Relaxed crystal structures

Tl8S3I2 (C2/m), relaxed in r2SCAN+rVV10:
{"group": "C2/m", "cell": {"a": 16.135, "b": 8.135, "c": 7.226, "beta": 106.59}, "sites": [["Tl", "4i", 0.1163, 0, 0.7485], ["Tl", "4i", 0.4121, 0, 0.2364], ["Tl", "8j", 0.099, 0.2711, 0.215], ["S", "2a", 0, 0, 0], ["S", "4h", 0, 0.2441, 0.5], ["I", "4i", 0.2472, 0, 0.4002]]}

Tl4SeI2 (Pbam), relaxed in r2SCAN+rVV10:
{"group": "Pbam", "cell": {"a": 9.407, "b": 12.467, "c": 4.521}, "sites": [["Tl", "4g", 0.1361, 0.2207, 0], ["Tl", "4h", 0.2047, 0.9299, 0.5], ["Se", "2a", 0, 0, 0], ["I", "4h", 0.0955, 0.6588, 0.5]]}

Tl3HoS3 (P21/m), relaxed in r2SCAN+rVV10:
{"group": "P2_1/m", "cell": {"a": 8.541, "b": 3.987, "c": 11.6, "beta": 95.63}, "sites": [["Tl", "2e", 0.1076, 0.25, 0.3524], ["Tl", "2e", 0.171, 0.25, 0.8574], ["Tl", "2e", 0.6628, 0.25, 0.8817], ["Ho", "2e", 0.6119, 0.25, 0.3837], ["S", "2e", 0.1706, 0.25, 0.6036], ["S", "2e", 0.584, 0.25, 0.1496], ["S", "2e", 0.607, 0.25, 0.6175]]}

Tl4SI2 (Pbam), relaxed in r2SCAN+rVV10:
{"group": "Pbam", "cell": {"a": 9.394, "b": 12.44, "c": 4.406}, "sites": [["Tl", "4g", 0.133, 0.2135, 0], ["Tl", "4h", 0.1973, 0.9297, 0.5], ["S", "2a", 0, 0, 0], ["I", "4h", 0.0938, 0.6551, 0.5]]}

Tl4SeI2 (Cmce), relaxed in r2SCAN+rVV10:
{"group": "Cmce", "cell": {"a": 7.116, "b": 15.733, "c": 9.55}, "sites": [["Se", "4a", 0, 0, 0], ["Tl", "8e", 0.25, 0.0578, 0.25], ["Tl", "8f", 0, 0.1777, 0.9198], ["I", "8f", 0, 0.3849, 0.0976]]}

K4SeI2 (Cmce), relaxed in r2SCAN+rVV10:
{"group": "Cmce", "cell": {"a": 8.123, "b": 17.554, "c": 8.977}, "sites": [["Se", "4a", 0, 0, 0], ["K", "8e", 0.25, 0.0359, 0.25], ["K", "8f", 0, 0.1691, 0.9041], ["I", "8f", 0, 0.3556, 0.0207]]}
